Relaxed structures from a DFT study of interstitial C inside the layer in free-standing monolayer InSe

They can include metastable forms and reference structures, such as a clean host or a free molecule. Learned potentials proposed many of the starting structures, and made any amorphous part.

A slab (CIn72Se72, charge +2), relaxed in r2SCAN+rVV10:
145
Lattice="24.0428 0 0 -12.0214 20.8217 0 0 0 21" pbc="T T F"
Se 0.001 2.869 7.541
Se -2.081 6.106 7.599
Se 2.085 6.105 7.601
Se 4.016 2.265 7.737
Se 20.03 2.266 7.736
Se 8.007 2.298 7.83
Se 12.023 2.31 7.836
Se 16.039 2.298 7.83
Se 6.011 5.797 7.827
Se 10.021 5.773 7.845
Se 14.025 5.773 7.845
Se 18.036 5.797 7.827
Se -4.056 9.397 7.805
Se 0.002 9.431 7.776
Se 4.06 9.397 7.805
Se 12.023 9.242 7.895
Se 8.023 9.261 7.872
Se 16.024 9.262 7.872
Se -6.042 12.785 7.899
Se -2.023 12.835 7.853
Se 2.027 12.835 7.853
Se 6.046 12.785 7.9
Se -4.064 16.259 7.918
Se 0.002 16.258 7.87
Se 4.068 16.259 7.917
Se -6.185 19.673 7.947
Se -2.046 19.682 7.871
Se 2.05 19.682 7.87
Se 6.19 19.674 7.947
Se 10.023 12.7 7.961
Se 14.023 12.7 7.961
Se 12.024 16.095 8.026
Se -8.067 16.206 7.965
Se 8.072 16.206 7.965
Se -10.436 19.615 8.457
Se 10.442 19.617 8.455
In -2.215 3.841 8.808
In 2.217 3.84 8.808
In 0.002 7.088 8.941
In 7.955 0.003 9.133
In 12.023 0.005 9.119
In 16.091 0.003 9.133
In 6.016 3.471 9.075
In 10.02 3.46 9.116
In 14.027 3.46 9.116
In 18.03 3.471 9.074
In 8.03 6.937 9.121
In 12.023 6.915 9.142
In 16.017 6.938 9.121
In -4.066 7.101 9.062
In 4.071 7.1 9.062
In -2.028 10.514 9.091
In 2.032 10.514 9.091
In 0.002 13.947 9.141
In 10.021 10.364 9.195
In 14.025 10.364 9.195
In 6.054 10.467 9.156
In 17.992 10.467 9.156
In -4.029 13.933 9.173
In 4.033 13.933 9.173
In 8.032 13.868 9.233
In 16.016 13.868 9.234
In -6.059 17.358 9.24
In -2.013 17.379 9.161
In 2.017 17.379 9.161
In 6.064 17.358 9.239
In 3.922 0.09 9.257
In 20.125 0.091 9.256
In 12.023 13.769 9.289
In 10.047 17.126 9.401
In 14.001 17.124 9.402
In 0.002 1.436 9.551
C 12.025 20.102 9.585
In 2.217 3.623 11.607
In 21.827 3.625 11.607
In 0.002 6.987 11.731
In 12.026 19.978 11.808
In 12.024 0.002 11.907
In 6.018 3.467 11.873
In 10.018 3.461 11.904
In 14.028 3.461 11.904
In 18.028 3.467 11.873
In 8.019 6.926 11.907
In 12.023 6.908 11.931
In 16.027 6.926 11.907
In -4.006 6.985 11.851
In 4.01 6.985 11.851
In -2.009 10.447 11.875
In 2.013 10.447 11.876
In 6.011 10.393 11.941
In 18.035 10.393 11.941
In 0.002 13.908 11.927
In -1.998 17.359 11.945
In 2.002 17.359 11.945
In -4.018 20.816 11.924
In 4.022 20.816 11.923
In 4.009 0.014 12.022
In 20.038 0.015 12.021
In 10.014 10.35 11.982
In 14.032 10.35 11.982
In 7.991 13.806 12.025
In 16.056 13.806 12.025
In -4.003 13.886 11.96
In 4.007 13.886 11.961
In -6.017 17.329 12.026
In 6.021 17.329 12.025
Se 0 2.041 12.099
In 12.023 13.776 12.08
In 9.97 17.108 12.179
In 14.077 17.107 12.181
Se -1.948 5.774 13.047
Se 1.951 5.773 13.046
Se 5.97 5.776 13.134
Se 18.076 5.776 13.133
Se 0.002 9.234 13.091
Se 7.988 2.319 13.176
Se 12.023 2.313 13.183
Se 16.058 2.319 13.175
Se 3.926 2.391 13.153
Se 20.12 2.392 13.153
Se 10.004 5.759 13.195
Se 14.042 5.758 13.195
Se -3.971 9.245 13.179
Se 3.975 9.245 13.179
Se 7.987 9.207 13.228
Se 12.023 9.197 13.247
Se 16.059 9.207 13.228
Se -1.986 12.725 13.202
Se 1.99 12.725 13.203
Se 0.002 16.209 13.225
Se -2.008 19.686 13.198
Se 2.012 19.686 13.198
Se 9.988 12.641 13.305
Se 14.059 12.642 13.305
Se -5.962 12.675 13.261
Se 5.967 12.676 13.261
Se -3.984 16.198 13.25
Se 3.988 16.199 13.251
Se -9.972 19.547 13.287
Se 9.977 19.549 13.285
Se -6.018 19.681 13.259
Se 6.023 19.682 13.257
Se -7.917 16.081 13.395
Se 7.922 16.082 13.393
Se 12.023 16.058 13.459

A slab (CIn72Se72), relaxed in r2SCAN+rVV10:
145
Lattice="24.0428 0 0 -12.0214 20.8217 0 0 0 21" pbc="T T F"
Se 0.163 2.41 7.378
Se 5.847 19.572 7.497
Se 19.986 2.276 7.589
Se 3.95 16.142 7.642
Se 1.929 19.644 7.643
Se 9.96 19.64 7.583
Se 8.003 2.312 7.717
Se 12.006 2.308 7.672
Se 16.02 2.309 7.66
Se 6.027 5.794 7.709
Se 10.021 5.785 7.695
Se 14.023 5.786 7.68
Se 18.024 5.778 7.662
Se -3.995 9.201 7.715
Se -0.027 9.195 7.709
Se 3.999 9.247 7.717
Se 16.035 9.25 7.709
Se 8.016 9.258 7.695
Se 12.028 9.259 7.691
Se -6.029 12.715 7.722
Se -2.031 12.687 7.718
Se 1.968 12.679 7.698
Se 5.997 12.716 7.671
Se 10.018 12.724 7.679
Se 14.023 12.733 7.709
Se -8.055 16.234 7.715
Se -4.054 16.191 7.718
Se -0.05 16.167 7.679
Se 8.005 16.192 7.661
Se 12.012 16.192 7.664
Se -6.077 19.673 7.709
Se -2.062 19.658 7.698
Se 4.005 2.351 7.776
Se 2.035 5.765 7.776
Se -1.997 5.561 8.072
Se -10.209 19.784 8.068
In 7.83 20.713 8.767
In 23.703 0.309 8.893
In 22.137 3.025 8.896
In 14.018 3.461 8.94
In 18.034 3.458 8.927
In 3.98 13.853 8.95
In 8.002 13.881 8.94
In 1.969 17.332 8.928
In 5.952 17.326 8.901
In 10.008 17.362 8.927
In 3.955 20.787 8.901
In 1.952 3.441 9.039
In 6.033 3.499 9.011
In 10.023 3.469 8.97
In 4.043 6.947 9.01
In 12.027 6.943 8.964
In 16.028 6.924 8.965
In 19.973 6.906 9.025
In 8.03 6.951 8.98
In -5.998 10.389 8.985
In -2.008 10.374 9
In 1.975 10.375 8.987
In 6.011 10.418 8.969
In 10.022 10.417 8.964
In 14.028 10.414 8.974
In -8.028 13.905 8.985
In -4.023 13.874 8.988
In -0.023 13.863 8.97
In 12.006 13.89 8.966
In -2.032 17.342 8.971
In 13.963 17.318 9.025
In -6.046 17.367 9
In -4.054 20.816 8.987
In -0.039 20.814 8.95
In 4.017 0.053 9.053
In 0.051 6.926 9.053
C 22.45 1.392 10.553
In 20.303 0.154 11.468
In 14.036 3.462 11.723
In 18.05 3.485 11.715
In 12.036 6.945 11.748
In 10.028 10.423 11.748
In 4.009 13.897 11.733
In 8.012 13.897 11.723
In 2.004 17.352 11.715
In 6.014 17.422 11.686
In 10.04 17.364 11.715
In 0.013 20.817 11.734
In 4.069 20.791 11.686
In 4.074 0.059 11.809
In 6.062 3.508 11.791
In 10.044 3.471 11.754
In 16.034 6.928 11.755
In 19.989 6.921 11.784
In 0.084 6.971 11.809
In 4.065 6.968 11.79
In 8.044 6.959 11.764
In -5.993 10.396 11.776
In -1.998 10.391 11.789
In 1.997 10.41 11.778
In 6.024 10.436 11.754
In 14.031 10.416 11.757
In -8.02 13.907 11.776
In -4.011 13.88 11.77
In -0.005 13.88 11.755
In 12.013 13.893 11.755
In -2.008 17.349 11.755
In 13.984 17.324 11.784
In -6.026 17.368 11.789
In -4.013 20.818 11.778
In 2.003 3.471 11.882
In -0.173 0.358 12.092
In -1.781 3.142 12.093
Se -1.969 5.67 12.856
Se 6.132 19.736 12.867
Se -10.1 19.754 12.859
Se 8.051 2.315 13.047
Se 12.046 2.306 13.017
Se 16.05 2.295 12.956
Se 19.983 2.27 13.038
Se 10.041 5.786 13.031
Se 14.03 5.77 13.017
Se 16.031 9.245 13.029
Se 4.026 9.287 13.047
Se 8.027 9.275 13.031
Se 12.027 9.259 13.027
Se -6.019 12.721 13.039
Se -2.006 12.719 13.039
Se 2.009 12.737 13.023
Se 10.007 12.737 13.017
Se 14.017 12.733 13.03
Se 6.015 12.752 13.016
Se -4.013 16.197 13.04
Se 0.006 16.199 13.015
Se 4.025 16.222 12.974
Se 8.008 16.225 12.954
Se 9.953 19.643 13.042
Se -1.991 19.665 13.024
Se 2.035 19.669 12.974
Se 4.074 2.36 13.089
Se 2.077 5.82 13.089
Se 6.06 5.814 13.075
Se 18.01 5.755 13.066
Se -3.995 9.227 13.074
Se 0.003 9.265 13.1
Se -8.032 16.22 13.075
Se 11.985 16.192 13.065
Se -6.001 19.663 13.1
Se 0.254 2.463 13.622

A slab (CIn72Se72), relaxed in r2SCAN+rVV10:
145
Lattice="24.0428 0 0 -12.0214 20.8217 0 0 0 21" pbc="T T F"
Se 0.218 2.442 7.363
Se 8.03 2.316 7.831
Se 12.028 2.309 7.823
Se 16.038 2.303 7.847
Se 19.991 2.268 7.79
Se 4.045 2.356 7.843
Se 2.06 5.798 7.842
Se 6.047 5.806 7.814
Se 10.035 5.788 7.829
Se 14.031 5.78 7.828
Se 18.022 5.769 7.793
Se -3.992 9.215 7.818
Se -0.009 9.231 7.802
Se 16.036 9.249 7.836
Se 4.016 9.269 7.832
Se 8.025 9.269 7.829
Se 12.031 9.261 7.828
Se -6.022 12.72 7.839
Se -2.017 12.704 7.836
Se 1.989 12.708 7.833
Se 6.01 12.735 7.823
Se 10.016 12.734 7.829
Se 14.023 12.736 7.837
Se -8.043 16.23 7.82
Se -4.033 16.195 7.836
Se -0.023 16.183 7.827
Se 3.986 16.179 7.83
Se 8.009 16.211 7.849
Se 12.003 16.196 7.795
Se 5.965 19.64 7.782
Se -6.038 19.671 7.804
Se -2.027 19.663 7.833
Se 1.978 19.656 7.83
Se 9.958 19.652 7.791
Se -1.979 5.62 8.086
Se -10.153 19.771 8.09
In 23.806 0.354 8.914
In 22.222 3.093 8.909
In 7.988 -0.001 9.102
In 4.042 0.055 9.12
In 1.981 3.459 9.075
In 6.051 3.506 9.108
In 10.036 3.473 9.104
In 14.028 3.464 9.104
In 18.044 3.477 9.104
In 0.066 6.947 9.118
In 12.035 6.947 9.104
In 16.037 6.928 9.101
In 19.991 6.911 9.116
In 4.057 6.96 9.108
In 8.04 6.957 9.104
In -5.992 10.394 9.102
In -2 10.383 9.103
In 1.988 10.391 9.102
In 6.021 10.428 9.104
In 10.029 10.422 9.104
In 14.033 10.417 9.105
In -8.021 13.908 9.103
In -4.015 13.878 9.106
In -0.013 13.871 9.104
In 3.996 13.87 9.104
In 8.01 13.89 9.105
In 12.014 13.897 9.103
In -2.02 17.347 9.104
In 1.984 17.341 9.102
In 13.976 17.33 9.119
In -6.034 17.369 9.104
In 5.982 17.365 9.101
In 10.029 17.362 9.104
In -0.017 20.819 9.104
In 4.003 20.792 9.101
In 7.976 20.799 9.119
C 22.484 1.414 10.499
In 7.989 -0.002 11.893
In 4.045 0.056 11.878
In 1.98 3.459 11.923
In 6.051 3.506 11.888
In 10.036 3.473 11.889
In 14.029 3.464 11.887
In 18.044 3.477 11.889
In 0.066 6.946 11.876
In 12.035 6.947 11.888
In 16.037 6.928 11.891
In 19.99 6.912 11.876
In 4.057 6.96 11.887
In 8.04 6.957 11.889
In -5.992 10.394 11.892
In -2 10.383 11.891
In 1.988 10.391 11.893
In 6.02 10.428 11.889
In 10.029 10.422 11.889
In 14.033 10.417 11.888
In -8.021 13.907 11.893
In -4.015 13.878 11.889
In -0.013 13.871 11.889
In 3.996 13.871 11.888
In 8.009 13.89 11.888
In 12.014 13.897 11.892
In -2.02 17.347 11.889
In 1.984 17.341 11.889
In 13.977 17.328 11.88
In -6.033 17.37 11.892
In 5.982 17.367 11.89
In 10.028 17.362 11.889
In -0.016 20.819 11.888
In 4.004 20.792 11.889
In 7.983 20.803 11.869
In 23.807 0.352 12.093
In 22.225 3.091 12.085
Se -1.98 5.618 12.904
Se -10.147 19.769 12.91
Se 16.037 2.302 13.144
Se 8.008 16.211 13.144
Se 8.031 2.316 13.163
Se 12.029 2.309 13.169
Se 19.992 2.269 13.202
Se 4.046 2.357 13.154
Se 2.06 5.798 13.155
Se 6.047 5.807 13.181
Se 10.035 5.788 13.164
Se 14.03 5.78 13.164
Se 18.021 5.769 13.2
Se -3.992 9.215 13.175
Se -0.009 9.231 13.192
Se 16.036 9.249 13.157
Se 4.016 9.27 13.162
Se 8.025 9.269 13.164
Se 12.031 9.261 13.165
Se -6.021 12.719 13.156
Se -2.016 12.704 13.158
Se 1.989 12.708 13.16
Se 6.009 12.735 13.17
Se 10.016 12.734 13.165
Se 14.023 12.735 13.158
Se -8.041 16.228 13.176
Se -4.031 16.195 13.159
Se -0.021 16.183 13.166
Se 3.987 16.18 13.161
Se 12.002 16.195 13.2
Se 5.969 19.643 13.207
Se -6.035 19.67 13.193
Se -2.025 19.663 13.16
Se 1.979 19.656 13.16
Se 9.956 19.651 13.207
Se 0.219 2.444 13.637

A slab (CIn72Se72, net moment 2 μB), relaxed in r2SCAN+rVV10:
145
Lattice="24.0428 0 0 -12.0214 20.8217 0 0 0 21" pbc="T T F"
Se -0.004 2.479 7.545
Se 9.873 19.587 7.545
Se -9.884 19.589 7.551
Se 8.006 2.32 7.825
Se 12.017 2.316 7.836
Se 16.028 2.319 7.824
Se 6.007 5.782 7.824
Se 10.014 5.787 7.832
Se 14.02 5.787 7.832
Se 18.028 5.782 7.824
Se -4.011 9.256 7.83
Se -0.004 9.263 7.82
Se 4.002 9.256 7.829
Se 8.01 9.258 7.837
Se 12.017 9.257 7.832
Se 16.025 9.258 7.836
Se -6.016 12.729 7.831
Se -2.009 12.727 7.834
Se 2 12.727 7.835
Se 6.007 12.729 7.83
Se 10.018 12.73 7.824
Se 14.016 12.73 7.825
Se -4.007 16.196 7.822
Se -0.005 16.199 7.835
Se 3.998 16.196 7.821
Se -2.01 19.668 7.831
Se 2.001 19.668 7.831
Se 3.982 2.305 7.878
Se 20.053 2.304 7.878
Se -2.011 5.778 7.862
Se 2.002 5.778 7.865
Se -8.028 16.2 7.865
Se 8.02 16.2 7.866
Se 12.017 16.223 7.879
Se -6.022 19.675 7.865
Se 6.013 19.676 7.865
In 24.036 0.005 8.392
In 8.015 0.012 9.111
In 12.017 -0.001 9.107
In 16.018 0.012 9.11
In -1.935 3.432 9.097
In 1.927 3.432 9.097
In 6.009 3.475 9.11
In 10.01 3.473 9.107
In 14.025 3.473 9.106
In 18.026 3.474 9.109
In 4.013 6.945 9.109
In 8.008 6.94 9.106
In 12.017 6.944 9.107
In 16.027 6.94 9.106
In 20.022 6.944 9.109
In -0.005 6.959 9.109
In -6.012 10.416 9.107
In -2.006 10.411 9.106
In 1.998 10.411 9.106
In 6.003 10.416 9.107
In 10.016 10.418 9.107
In 14.019 10.418 9.107
In -4.013 13.887 9.107
In -0.005 13.884 9.107
In 4.005 13.887 9.106
In 8.015 13.875 9.11
In 12.017 13.882 9.11
In 16.02 13.875 9.111
In -6.003 17.348 9.111
In 5.993 17.348 9.11
In -10.022 17.436 9.099
In -2.011 17.355 9.107
In 2.002 17.354 9.107
In 10.013 17.438 9.098
In -8.089 20.785 9.099
In 8.083 20.783 9.098
C 24.022 0.014 10.5
In 8.015 0.012 11.89
In 12.017 -0.001 11.893
In 16.018 0.012 11.89
In -1.935 3.433 11.902
In 1.927 3.431 11.902
In 6.009 3.475 11.89
In 10.01 3.473 11.893
In 14.025 3.473 11.893
In 18.026 3.475 11.889
In 4.013 6.945 11.889
In 8.008 6.94 11.893
In 12.017 6.944 11.892
In 16.027 6.94 11.892
In 20.021 6.944 11.888
In -0.005 6.959 11.888
In -6.012 10.416 11.892
In -2.006 10.411 11.892
In 1.998 10.411 11.892
In 6.003 10.416 11.892
In 10.016 10.418 11.893
In 14.019 10.418 11.893
In -4.013 13.887 11.893
In -0.005 13.884 11.892
In 4.005 13.887 11.893
In 8.015 13.875 11.89
In 12.017 13.882 11.891
In 16.02 13.875 11.89
In -6.003 17.347 11.89
In 5.993 17.348 11.889
In -10.022 17.436 11.903
In -2.011 17.355 11.893
In 2.002 17.354 11.893
In 10.014 17.438 11.903
In -8.089 20.785 11.902
In 8.083 20.783 11.902
In 24.036 0.005 12.609
Se 3.982 2.305 13.122
Se 20.053 2.305 13.12
Se -2.011 5.778 13.135
Se 2.002 5.778 13.133
Se -8.028 16.2 13.137
Se 8.019 16.2 13.134
Se 12.017 16.222 13.122
Se -6.022 19.676 13.136
Se 6.013 19.676 13.135
Se 8.006 2.32 13.175
Se 12.017 2.316 13.163
Se 16.028 2.32 13.175
Se 6.007 5.783 13.175
Se 10.014 5.787 13.167
Se 14.021 5.787 13.166
Se 18.028 5.782 13.174
Se -4.011 9.256 13.168
Se -0.004 9.262 13.177
Se 4.002 9.256 13.169
Se 8.01 9.258 13.162
Se 12.017 9.257 13.167
Se 16.025 9.257 13.163
Se -6.016 12.729 13.17
Se -2.009 12.727 13.165
Se 2.001 12.727 13.164
Se 6.007 12.729 13.169
Se 10.018 12.73 13.176
Se 14.016 12.73 13.175
Se -4.007 16.195 13.178
Se -0.004 16.199 13.165
Se 3.998 16.195 13.178
Se -2.01 19.668 13.17
Se 2.001 19.668 13.169
Se -0.004 2.479 13.454
Se -9.884 19.589 13.45
Se 9.873 19.587 13.455

A slab (CIn72Se72, charge +1, net moment 1 μB), relaxed in r2SCAN+rVV10:
145
Lattice="24.0428 0 0 -12.0214 20.8217 0 0 0 21" pbc="T T F"
Se 0.057 2.655 7.479
Se -9.697 19.543 7.482
Se 4.057 2.341 7.762
Se 8.063 2.321 7.816
Se -2.014 5.787 7.84
Se 6.042 5.821 7.816
Se 2.055 5.908 7.774
Se 0.004 9.288 7.831
Se 4.035 9.311 7.849
Se -8.017 16.183 7.842
Se -3.975 16.18 7.831
Se -5.877 19.646 7.774
Se -1.94 19.659 7.849
Se 20.033 2.221 7.948
Se 12.053 2.31 7.876
Se 16.051 2.29 7.932
Se 10.04 5.795 7.858
Se 14.035 5.777 7.878
Se 18.034 5.765 7.873
Se -4.008 9.257 7.852
Se 8.028 9.281 7.877
Se 12.022 9.264 7.878
Se 16.028 9.253 7.87
Se -6.008 12.722 7.852
Se -1.992 12.731 7.858
Se 2.022 12.749 7.885
Se 14.011 12.733 7.874
Se 6.024 12.759 7.916
Se 10.01 12.753 7.934
Se 0.031 16.197 7.885
Se 11.94 16.235 7.947
Se 2.041 19.658 7.916
Se 4.048 16.217 7.972
Se 8.027 16.242 8.016
Se 6.059 19.651 8.015
In 0.635 0.368 8.402
Se 10.15 19.737 8.74
In 2.078 3.604 8.99
In -7.861 20.818 8.99
In 8.094 0.015 9.107
In -1.973 3.456 9.082
In 6.068 3.502 9.068
In 10.045 3.482 9.13
In -4.013 6.951 9.133
In 0.005 6.973 9.082
In 4.061 7.001 9.108
In 8.039 6.956 9.13
In -6.008 10.412 9.138
In -2.004 10.417 9.128
In 2.009 10.424 9.133
In -8.008 13.87 9.134
In -4.001 13.876 9.128
In -5.98 17.338 9.082
In -1.989 17.349 9.133
In -10.017 17.383 9.083
In 12.048 0.005 9.165
In 14.034 3.476 9.172
In 18.038 3.484 9.189
In 12.034 6.947 9.15
In 16.031 6.941 9.151
In 6.029 10.43 9.165
In 10.028 10.413 9.173
In 14.028 10.41 9.151
In 0.003 13.882 9.155
In 4.008 13.88 9.205
In 8.006 13.877 9.234
In 12.038 13.877 9.19
In 2.004 17.351 9.205
In 4 20.815 9.233
In 6.008 17.349 9.32
In 19.836 0.094 9.486
In 10.001 17.126 9.487
C 11.423 20.477 9.985
In 1.977 3.436 11.777
In -8.057 20.814 11.777
In 7.999 0.006 11.889
In 11.99 0.001 11.949
In 22.023 3.45 11.875
In 6.024 3.477 11.852
In 10.015 3.472 11.917
In -0.004 6.939 11.864
In 4.006 6.923 11.889
In 8.016 6.935 11.917
In 12.021 6.939 11.936
In 16.022 6.943 11.937
In 20.023 6.943 11.917
In -6.012 10.409 11.925
In -2.01 10.404 11.914
In 1.992 10.395 11.92
In 5.996 10.381 11.95
In 14.025 10.402 11.937
In -4.015 13.878 11.914
In -0.016 13.871 11.94
In 16.025 13.867 11.917
In -6.013 17.348 11.864
In -2.023 17.348 11.92
In 13.998 17.345 11.876
In 14.014 3.475 11.957
In 18.022 3.481 11.98
In 10.017 10.396 11.958
In 7.978 13.841 12.025
In 3.983 13.853 11.989
In 12.027 13.865 11.982
In 1.969 17.343 11.989
In 3.956 20.809 12.024
In 5.975 17.33 12.11
In 11.736 20.657 12.11
In 9.954 17.238 12.252
In 7.887 20.819 12.251
Se 3.977 2.295 13.046
Se -0.007 2.254 13.08
Se 1.984 5.717 13.101
Se -1.992 5.76 13.137
Se -8.028 16.215 13.137
Se -10.072 19.687 13.079
Se -6.078 19.681 13.102
Se 7.99 2.314 13.166
Se 12.001 2.316 13.218
Se 6 5.761 13.166
Se 10.011 5.779 13.2
Se 14.023 5.79 13.221
Se 18.031 5.804 13.223
Se -4.007 9.248 13.196
Se -0.01 9.223 13.179
Se 3.982 9.213 13.197
Se 8.007 9.233 13.218
Se 12.027 9.247 13.222
Se 16.033 9.255 13.208
Se -6.015 12.726 13.197
Se -2.025 12.711 13.199
Se 1.968 12.69 13.227
Se 14.043 12.711 13.224
Se -4.038 16.2 13.18
Se -0.047 16.18 13.227
Se -2.051 19.662 13.197
Se 16.017 2.325 13.251
Se 20.054 2.4 13.302
Se 5.972 12.669 13.267
Se 10.023 12.707 13.251
Se 3.94 16.155 13.293
Se 12.107 16.164 13.306
Se 1.938 19.658 13.266
Se 7.916 16.09 13.424
Se 5.873 19.631 13.423
Se 9.843 19.562 13.521

A slab (CIn72Se72, charge +1, net moment 1 μB), relaxed in r2SCAN+rVV10:
145
Lattice="24.0428 0 0 -12.0214 20.8217 0 0 0 21" pbc="T T F"
Se 0.249 2.455 7.294
Se 19.993 2.241 7.82
Se 8.035 2.314 7.831
Se 12.032 2.305 7.822
Se 16.043 2.298 7.844
Se 4.051 2.363 7.846
Se 2.071 5.793 7.846
Se 6.057 5.808 7.808
Se 10.041 5.786 7.827
Se 14.034 5.776 7.827
Se 18.023 5.762 7.782
Se -3.988 9.208 7.818
Se -0.006 9.231 7.796
Se 16.04 9.244 7.837
Se 4.019 9.267 7.833
Se 8.03 9.268 7.827
Se 12.035 9.259 7.825
Se -6.019 12.715 7.836
Se -2.017 12.698 7.836
Se 1.988 12.702 7.831
Se 6.011 12.733 7.823
Se 10.018 12.731 7.826
Se 14.025 12.734 7.836
Se -8.041 16.229 7.815
Se -4.033 16.19 7.834
Se -0.025 16.177 7.826
Se 3.978 16.168 7.825
Se 8.01 16.21 7.844
Se 12.001 16.193 7.781
Se 1.969 19.648 7.825
Se 5.942 19.622 7.799
Se -6.031 19.667 7.792
Se -2.027 19.657 7.829
Se 9.936 19.66 7.817
Se -1.968 5.631 8.122
Se -10.13 19.767 8.116
In 23.834 0.35 8.789
In 22.241 3.109 8.789
In 4.083 0.068 9.122
In 1.99 3.46 9.071
In 6.069 3.517 9.108
In 10.04 3.474 9.104
In 14.025 3.465 9.104
In 18.023 3.491 9.109
In 12.037 6.947 9.104
In 16.033 6.927 9.101
In 19.965 6.92 9.122
In 0.101 6.968 9.125
In 4.079 6.963 9.11
In 8.051 6.958 9.105
In -5.99 10.393 9.102
In -1.997 10.381 9.105
In 1.993 10.391 9.103
In 6.027 10.424 9.105
In 10.033 10.417 9.104
In 14.034 10.413 9.105
In -8.016 13.902 9.101
In -4.014 13.874 9.106
In -0.014 13.865 9.105
In 3.993 13.858 9.105
In 8.013 13.879 9.103
In 12.015 13.887 9.1
In -2.021 17.342 9.104
In 1.977 17.333 9.103
In 5.97 17.324 9.104
In 10.034 17.33 9.106
In 13.976 17.297 9.118
In -6.03 17.367 9.101
In -4.027 20.818 9.1
In -0.025 20.816 9.104
In 3.966 20.796 9.104
In 7.908 20.756 9.111
C 22.931 1.666 10.5
In 4.083 0.068 11.875
In 1.99 3.46 11.928
In 6.069 3.516 11.889
In 10.041 3.473 11.89
In 14.024 3.465 11.89
In 18.023 3.491 11.89
In 12.037 6.947 11.89
In 16.033 6.928 11.894
In 19.965 6.92 11.877
In 0.101 6.968 11.878
In 4.079 6.963 11.89
In 8.051 6.959 11.891
In -5.991 10.394 11.894
In -1.997 10.382 11.894
In 1.993 10.391 11.896
In 6.028 10.424 11.891
In 10.034 10.417 11.889
In 14.034 10.413 11.889
In -8.016 13.902 11.892
In -4.014 13.874 11.889
In -0.014 13.865 11.89
In 3.993 13.858 11.89
In 8.013 13.879 11.889
In 12.015 13.887 11.893
In -2.022 17.342 11.889
In 1.977 17.333 11.89
In 5.97 17.324 11.889
In 10.034 17.33 11.888
In 13.975 17.296 11.875
In -6.03 17.367 11.89
In -4.027 20.817 11.893
In -0.025 20.816 11.889
In 3.966 20.795 11.889
In 7.909 20.756 11.885
In 23.835 0.349 12.21
In 22.241 3.108 12.211
Se -1.969 5.63 12.878
Se -10.129 19.765 12.881
Se 8.01 16.209 13.149
Se 19.991 2.24 13.179
Se 8.036 2.312 13.164
Se 12.032 2.304 13.171
Se 16.041 2.297 13.151
Se 4.052 2.362 13.152
Se 2.072 5.793 13.155
Se 6.059 5.808 13.19
Se 10.041 5.786 13.168
Se 14.033 5.776 13.168
Se 18.022 5.762 13.215
Se -3.989 9.209 13.18
Se -0.006 9.232 13.205
Se 16.039 9.245 13.158
Se 4.02 9.268 13.166
Se 8.031 9.269 13.168
Se 12.035 9.259 13.168
Se -6.02 12.716 13.159
Se -2.017 12.699 13.161
Se 1.988 12.704 13.165
Se 6.011 12.734 13.172
Se 10.018 12.731 13.167
Se 14.025 12.734 13.157
Se -8.041 16.229 13.177
Se -4.034 16.191 13.159
Se -0.025 16.178 13.168
Se 3.978 16.169 13.169
Se 12.001 16.192 13.212
Se 1.969 19.648 13.168
Se 5.942 19.622 13.195
Se -6.03 19.666 13.201
Se -2.027 19.657 13.164
Se 9.935 19.659 13.181
Se 0.249 2.454 13.706
